Relaxed structures from a DFT study of N on O's site in amorphous InGaZnO4 of low density (5.24 g/cm³)

They can include metastable forms and reference structures, such as a clean host or a free molecule. Learned potentials proposed many of the starting structures, and made any amorphous part.

A periodic cell (Ga24In24NO95Zn24, charge -1), relaxed in HSE06:
168
Lattice="13.1051 0 0 0 13.1051 0 0 0 13.1051" pbc="T T T"
Zn 10.672 4.535 0.105
Ga 9.682 7.676 0.145
O 5.715 12.615 0.052
Zn 4.908 1.992 0.151
O 0.244 10.484 0.238
O 1.309 5.449 0.306
O 11.421 8.175 0.337
O 5.119 4.135 0.366
O 9.329 5.92 0.519
Ga 4.701 11.023 0.52
In 2.516 7.151 0.604
Zn 7.598 10.184 0.572
O 3.161 1.312 0.704
O 5.757 9.504 0.697
Zn 12.455 12.118 0.69
O 2.899 11.147 0.854
O 10.803 0.09 0.98
O 6.615 6.632 1.188
O 8.767 8.799 1.253
O 8.137 11.932 1.284
O 6.322 2.034 1.558
O 10.19 3.26 1.594
Ga 0.51 4.394 1.636
In 1.513 0.866 1.811
O 12.017 5.444 1.755
Ga 8.124 5.965 1.901
Zn 5.502 8.023 1.888
O 1.248 8.246 1.922
O 0.317 2.586 1.961
In 12.496 7.482 2.026
Zn 1.425 10.3 1.971
Zn 11.593 1.909 2.066
Ga 5.626 3.736 2.06
In 6.47 13.053 2.124
O 3.757 7.073 2.293
Ga 9.548 12.688 2.306
In 8.417 2.651 2.476
O 7.29 4.396 2.533
O 5.077 11.517 2.47
O 0.317 12.177 2.486
Zn 9.935 9.341 2.615
O 8.238 0.738 3.077
O 1.286 5.054 3.236
In 10.78 4.72 3.333
O 4.427 3.835 3.402
O 9.191 6.217 3.367
O 11.399 8.453 3.437
O 10.15 11.22 3.358
O 10.907 0.81 3.516
Zn 3.214 5.423 3.467
O 2.492 0.65 3.609
O 2.513 10.228 3.634
O 5.59 8.608 3.84
In 3.359 8.415 3.93
In 3.613 12.066 3.875
O 5.415 0.623 4.043
Zn 5.89 10.475 3.998
In 12.18 12.375 4.114
O 9.224 3.478 4.247
O 7.383 11.591 4.25
O 12.055 3.35 4.299
O 8.768 8.9 4.434
Ga 0.428 4.342 4.747
Zn 8.165 5.015 4.716
Ga 8.921 10.741 4.707
O 11.748 5.945 4.849
In 4.693 2.375 4.923
Zn 10.541 2.09 5.033
O 3.366 6.679 4.986
In 10.373 7.545 5.049
Zn 7.075 7.966 4.951
Ga 1.76 1.354 5.154
O 1.898 3.189 5.215
In 7.168 0.353 5.261
O 6.72 6.071 5.4
O 4.484 10.956 5.413
O 0.272 0.44 5.508
O 11.612 11.726 5.933
O 9.075 0.856 5.972
O 6.661 2.373 5.962
Zn 4.817 5.935 5.959
O 3.333 1.097 6.108
O 9.386 5.957 6.182
O 4.309 3.99 6.308
O 8.954 11.005 6.49
O 0.393 4.706 6.6
In 11.255 4.898 6.631
O 10.458 3.041 6.816
Ga 2.45 3.979 6.867
Zn 10.046 12.553 6.868
O 7.44 8.349 6.962
O 10.54 8.633 6.965
O 6.323 12.592 7.003
Ga 4.871 11.454 7.097
Ga 12.868 12.607 7.12
In 8.543 2.499 7.254
In 7.716 6.238 7.399
Ga 8.894 9.433 7.417
Zn 5.731 3.381 7.473
O 2.641 5.55 7.789
O 5.423 6.559 7.809
Ga 2.853 0.898 7.894
O 0.227 10.958 7.902
In 12.229 9.293 8.044
O 7.43 4.213 8.052
Zn 0.635 5.931 8.143
Zn 5.714 8.407 8.149
O 11.329 0.07 8.188
O 1.149 0.268 8.175
O 2.359 2.719 8.281
O 0.54 7.835 8.28
O 3.963 12.571 8.306
O 5.212 10.183 8.373
O 11.472 5.668 8.549
Ga 6.155 0.392 8.575
O 5.082 1.91 8.618
O 7.851 1.118 8.698
Ga 4.002 5.943 8.92
O 8.425 10.084 9.055
O 12.414 2.839 9.163
O 8.593 6.582 9.314
Ga 11.318 1.402 9.388
Zn 1.155 11.739 9.412
Ga 1.067 3.157 9.526
O 9.808 2.562 9.657
Zn 11.022 4.116 9.703
O 4.944 4.562 9.72
O 3.462 7.488 9.767
O 11.103 9.01 9.848
Zn 6.624 10.439 9.805
O 1.015 4.958 9.932
Zn 7.069 4.682 9.96
In 10.729 6.968 10.005
In 1.468 8.036 10.137
O 6.104 12.44 10.145
Ga 5.116 2.808 10.243
O 6.273 8.437 10.226
Zn 4.142 11.872 10.212
Ga 8.293 1.793 10.359
O 0.691 9.959 10.509
Ga 7.65 7.351 10.701
O 6.929 2.922 10.802
In 9.473 10.124 10.77
N 2.348 12.256 10.814
O 1.234 2.31 11.135
O 11.515 0.942 11.177
O 12.87 7.325 11.172
O 10.943 5.293 11.282
O 4.341 1.789 11.446
In 4.478 8.452 11.395
O 6.954 5.862 11.493
O 9.156 8.076 11.516
O 8.465 0.47 11.628
O 4.424 10.484 11.645
In 0.034 5.319 11.71
O 7.653 10.734 11.697
Ga 6.996 12.46 11.85
In 2.504 0.856 11.905
In 12.285 9.378 11.892
O 10.834 11.028 11.938
Ga 12.793 1.905 12.091
O 2.373 8.518 12.113
In 2.039 10.654 12.124
Zn 10.256 12.921 12.208
O 4.352 6.827 12.621
O 12.374 3.58 12.725
Ga 5.758 5.732 12.888
O 0.461 0.545 13.094
